Relaxed surfaces of Sr5GeSb2 (Pnma)

Miller indices refer to the conventional cell with roughly a = 13.7 Å, b = 9.9 Å, c = 8.6 Å. A slab's termination, or an adsorbate's site, needn't be the most stable one. Unless it was free, the lattice is the bulk crystal's, which may come from another functional.

A (001) slab (8 Ge, 16 Sb and 40 Sr atoms), relaxed in r2SCAN+rVV10:
64
Lattice="9.8786 0 0 0 13.5792 0 0 0 31.1465" pbc="T T F"
Sr 5.009 1.438 7.778
Sr 9.809 1.438 7.778
Sr 2.47 10.737 7.97
Sr 7.409 10.791 8.105
Sr 2.47 6.632 8.652
Ge 2.47 0.023 8.926
Sb 0.022 4.464 8.932
Sb 4.918 4.464 8.932
Sr 7.409 6.67 9.057
Ge 7.409 0.019 9.319
Sb 0.038 9.11 9.458
Sb 4.901 9.11 9.458
Sr 2.47 2.709 10.59
Sr 7.409 2.911 10.694
Sr 0.129 12.57 10.683
Sr 4.81 12.57 10.683
Sr 7.409 9.538 11.922
Sr 0.163 5.657 11.998
Sr 4.776 5.657 11.998
Sr 2.47 9.436 12.053
Sb 0.022 2.237 13.05
Sb 4.918 2.237 13.05
Ge 7.409 6.702 13.183
Sr 7.409 13.53 13.241
Ge 2.47 6.836 13.831
Sb 4.978 11.222 13.811
Sb 9.84 11.222 13.811
Sr 2.47 13.535 13.846
Sr 7.409 4.073 14.812
Sr 2.47 3.867 14.942
Sr 5.12 7.932 14.879
Sr 9.698 7.932 14.879
Sr 2.47 10.657 16.205
Sr 5.12 1.142 16.267
Sr 9.698 1.142 16.267
Sr 7.409 10.862 16.335
Ge 2.47 0.047 17.315
Sb 4.978 4.432 17.336
Sb 9.84 4.432 17.336
Sr 2.47 6.746 17.3
Sr 7.409 6.741 17.906
Ge 7.409 13.492 17.963
Sb 0.022 9.026 18.097
Sb 4.918 9.026 18.097
Sr 2.47 2.647 19.093
Sr 0.163 12.447 19.148
Sr 4.776 12.447 19.148
Sr 7.409 2.749 19.225
Sr 0.129 5.78 20.463
Sr 4.81 5.78 20.463
Sr 7.409 9.701 20.453
Sr 2.47 9.498 20.556
Sb 0.038 2.32 21.689
Sb 4.901 2.32 21.689
Ge 7.409 6.808 21.827
Sr 7.409 13.46 22.09
Ge 2.47 6.813 22.221
Sb 0.022 11.254 22.215
Sb 4.918 11.254 22.215
Sr 2.47 13.421 22.494
Sr 7.409 4.001 23.042
Sr 2.47 3.947 23.177
Sr 5.009 8.228 23.369
Sr 9.809 8.228 23.369

A (011) slab (8 Ge, 16 Sb and 40 Sr atoms), relaxed in r2SCAN+rVV10:
64
Lattice="13.0137 0 0 0 13.5792 0 0 0 27.7134" pbc="T T F"
Sb 11.695 9.054 7.881
Sb 5.188 11.315 7.881
Sr 8.253 9.575 8.201
Sr 1.746 10.793 8.201
Sr 4.521 7.974 8.312
Sr 11.027 12.395 8.312
Sr 3.431 0.784 9.12
Sr 9.938 6.006 9.12
Sr 0.699 6.922 9.474
Ge 7.044 7.077 9.538
Ge 0.537 13.292 9.538
Sr 7.205 13.447 9.474
Sb 9.511 2.347 10.141
Sb 3.004 4.443 10.141
Sr 0.01 2.736 10.215
Sr 6.517 4.053 10.215
Sb 2.563 9.054 11.075
Sb 9.07 11.314 11.075
Sr 12.146 9.785 11.157
Sr 5.64 10.584 11.157
Ge 4.95 0.096 11.827
Ge 11.457 6.694 11.827
Sr 4.889 6.809 11.939
Sr 11.396 13.56 11.939
Sr 8.553 7.953 11.987
Sr 2.047 12.416 11.987
Sr 7.642 1.128 12.923
Sr 1.135 5.661 12.923
Sr 3.76 2.627 13.091
Sr 10.267 4.162 13.091
Sb 0.296 2.307 13.524
Sb 6.803 4.482 13.524
Sb 6.211 9.097 14.19
Sb 12.718 11.272 14.19
Sr 2.747 9.417 14.622
Sr 9.254 10.952 14.622
Sr 11.879 7.918 14.791
Sr 5.372 12.451 14.791
Sr 10.967 1.163 15.726
Sr 4.46 5.626 15.726
Sr 1.617 0.019 15.774
Sr 8.124 6.77 15.774
Ge 1.557 6.885 15.887
Ge 8.064 13.484 15.887
Sb 3.944 2.265 16.638
Sr 7.374 2.995 16.556
Sr 0.867 3.795 16.556
Sb 10.451 4.525 16.638
Sr 6.497 9.526 17.499
Sr 13.003 10.843 17.499
Sb 10.01 9.136 17.572
Sb 3.503 11.232 17.572
Sr 5.808 0.133 18.24
Ge 12.476 0.287 18.175
Ge 5.969 6.502 18.175
Sr 12.315 6.657 18.24
Sr 3.075 7.574 18.593
Sr 9.582 12.795 18.593
Sr 1.986 1.184 19.402
Sr 8.493 5.606 19.402
Sr 11.267 2.786 19.512
Sr 4.76 4.004 19.512
Sb 7.826 2.265 19.832
Sb 1.319 4.525 19.832

A (110) slab (8 Ge, 16 Sb and 40 Sr atoms), relaxed in r2SCAN+rVV10:
64
Lattice="8.4717 0 0 0 16.7924 0 0 0 30.8169" pbc="T T F"
Sr 2.951 9.81 8.027
Sr 2.715 14.962 8.062
Sr 1.103 6.393 8.237
Sr 0.99 1.665 8.251
Sb 4.252 0.905 8.818
Sb 8.187 9.25 8.893
Sr 4.872 4.07 9.3
Ge 8.07 4.052 9.41
Ge 3.616 12.382 9.413
Sr 0.307 12.404 9.582
Sb 3.808 7.264 10.003
Sb 0.302 15.756 10.097
Sr 5.589 14.853 10.318
Sr 7 6.607 10.922
Sr 5.587 10.374 10.919
Sr 6.877 1.7 11.249
Sr 1.542 9.32 11.741
Sr 1.507 4.427 11.848
Sr 2.837 0.751 11.886
Sr 2.841 13.118 12.298
Sb 4.673 3.7 12.822
Sb 8.095 11.993 12.802
Ge 4.716 15.448 13.288
Sr 3.801 6.949 13.434
Sr 7.983 15.315 13.371
Ge 0.457 6.863 13.451
Sb 0.4 1.819 14.046
Sb 3.884 10.297 14.062
Sr 7.062 9.183 14.534
Sr 7.151 4.808 14.94
Sr 5.694 1.039 15.002
Sr 5.752 12.996 15.145
Sr 2.72 3.797 15.672
Sr 2.778 15.753 15.815
Sr 1.32 11.984 15.877
Sr 1.41 7.61 16.282
Sb 4.588 6.495 16.754
Sb 8.072 14.974 16.771
Sr 0.489 1.478 17.446
Sr 4.671 9.843 17.383
Ge 8.015 9.929 17.366
Ge 3.756 1.344 17.529
Sb 0.376 4.799 18.015
Sb 3.799 13.092 17.995
Sr 5.63 3.675 18.519
Sr 5.635 16.042 18.931
Sr 6.965 12.365 18.969
Sr 6.93 7.472 19.076
Sr 1.595 15.093 19.567
Sr 2.884 6.419 19.898
Sr 1.472 10.185 19.895
Sr 2.882 1.939 20.499
Sb 8.17 1.037 20.72
Sb 4.664 9.528 20.814
Sr 8.165 4.388 21.235
Ge 4.856 4.41 21.404
Ge 0.402 12.741 21.407
Sr 3.6 12.722 21.517
Sb 0.284 7.542 21.924
Sb 4.22 15.887 21.999
Sr 7.369 10.4 22.58
Sr 7.481 15.128 22.566
Sr 5.756 1.831 22.755
Sr 5.521 6.982 22.79

A (100) slab (4 Ge, 8 Sb and 20 Sr atoms), relaxed in r2SCAN+rVV10 with the first 12 atoms held:
32
Lattice="8.4717 0 0 0 9.8786 0 0 0 28.0275" pbc="T T F"
Sr 1.435 5.185 11.757
Sr 1.435 9.633 11.757
Sb 4.636 0.046 12.921
Sb 4.636 4.893 12.921
Sr 7.141 2.47 13.254
Sr 6.952 7.409 13.538
Sr 2.716 2.47 14.49
Sr 2.905 7.409 14.773
Sb 0.401 4.985 15.106
Sb 0.401 9.833 15.106
Sr 5.671 0.245 16.271
Sr 5.671 4.694 16.271
Sr 1.741 2.47 7.871
Sr 1.568 7.409 8.12
Sb 3.58 4.969 8.61
Sb 3.58 9.849 8.61
Sr 6.748 0.236 9.705
Sr 6.748 4.703 9.705
Ge 8.018 7.409 10.519
Ge 0.267 2.47 10.634
Sr 4.604 7.409 10.589
Sr 3.759 2.47 10.756
Sr 7.994 7.409 17.271
Sr 0.368 2.47 17.438
Ge 4.503 7.409 17.393
Ge 3.783 2.47 17.508
Sr 2.512 5.176 18.323
Sr 2.512 9.642 18.323
Sb 7.816 0.029 19.418
Sb 7.816 4.91 19.418
Sr 5.804 2.47 19.907
Sr 5.977 7.409 20.156

A (001) slab (12 Ge, 24 Sb and 60 Sr atoms), relaxed in r2SCAN+rVV10 with the first 40 atoms held:
96
Lattice="9.8786 0 0 0 13.5792 0 0 0 39.6182" pbc="T T F"
Sr 7.409 4.154 14.787
Sr 5.185 7.927 14.891
Sr 9.633 7.927 14.891
Sr 2.47 3.871 14.975
Sr 2.47 10.66 16.172
Sr 5.185 1.138 16.256
Sr 9.633 1.138 16.256
Sr 7.409 10.944 16.36
Ge 2.47 0.087 17.24
Sb 4.985 4.487 17.291
Sb 9.833 4.487 17.291
Sr 2.47 6.792 17.258
Sr 7.409 6.787 18.124
Sb 0.046 9.092 18.092
Sb 4.893 9.092 18.092
Ge 7.409 13.492 18.142
Sr 2.47 2.635 19.022
Sr 0.245 12.442 19.126
Sr 4.694 12.442 19.126
Sr 7.409 2.919 19.211
Sr 7.409 9.709 20.407
Sr 0.245 5.652 20.492
Sr 4.694 5.652 20.492
Sr 2.47 9.425 20.596
Sb 0.046 2.302 21.527
Sb 4.893 2.302 21.527
Ge 7.409 6.702 21.476
Sr 7.409 13.577 21.494
Sb 4.985 11.277 22.328
Sb 9.833 11.277 22.328
Sr 2.47 0.002 22.36
Ge 2.47 6.877 22.378
Sr 7.409 4.154 23.258
Sr 2.47 3.871 23.447
Sr 5.185 7.927 23.362
Sr 9.633 7.927 23.362
Sr 2.47 10.66 24.643
Sr 5.185 1.138 24.728
Sr 9.633 1.138 24.728
Sr 7.409 10.944 24.832
Sr 5.026 1.481 7.799
Sr 9.792 1.481 7.799
Sr 2.47 10.774 7.947
Sr 7.409 10.838 8.116
Sr 2.47 6.67 8.627
Ge 2.47 0.062 8.898
Sb 0.029 4.507 8.938
Sb 4.91 4.507 8.938
Sr 7.409 6.72 9.16
Ge 7.409 0.055 9.382
Sb 0.049 9.161 9.455
Sb 4.891 9.161 9.455
Sr 2.47 2.73 10.587
Sr 7.409 2.997 10.713
Sr 0.16 12.579 10.672
Sr 4.779 12.579 10.672
Sr 7.409 9.595 11.911
Sr 0.212 5.685 12.003
Sr 4.727 5.685 12.003
Sr 2.47 9.465 12.074
Ge 7.409 6.715 13.044
Sb 0.023 2.275 13.059
Sb 4.916 2.275 13.059
Sr 7.409 13.575 13.1
Sb 5 11.264 13.819
Sb 9.818 11.264 13.819
Ge 2.47 6.9 13.883
Sr 2.47 13.573 13.862
Ge 2.47 0.11 25.735
Sb 5 4.475 25.799
Sb 9.818 4.475 25.799
Sr 2.47 6.783 25.756
Sr 7.409 6.785 26.518
Sb 0.023 9.064 26.559
Sb 4.916 9.064 26.559
Ge 7.409 13.505 26.574
Sr 2.47 2.676 27.544
Sr 0.212 12.475 27.616
Sr 4.727 12.475 27.616
Sr 7.409 2.805 27.707
Sr 0.16 5.789 28.946
Sr 4.779 5.789 28.946
Sr 7.409 9.787 28.905
Sr 2.47 9.52 29.031
Sb 0.049 2.372 30.163
Sb 4.891 2.372 30.163
Ge 7.409 6.844 30.237
Sr 7.409 13.509 30.458
Ge 2.47 6.852 30.72
Sb 0.029 11.297 30.681
Sb 4.91 11.297 30.681
Sr 2.47 13.46 30.991
Sr 7.409 4.048 31.502
Sr 2.47 3.985 31.672
Sr 5.026 8.271 31.819
Sr 9.792 8.271 31.819
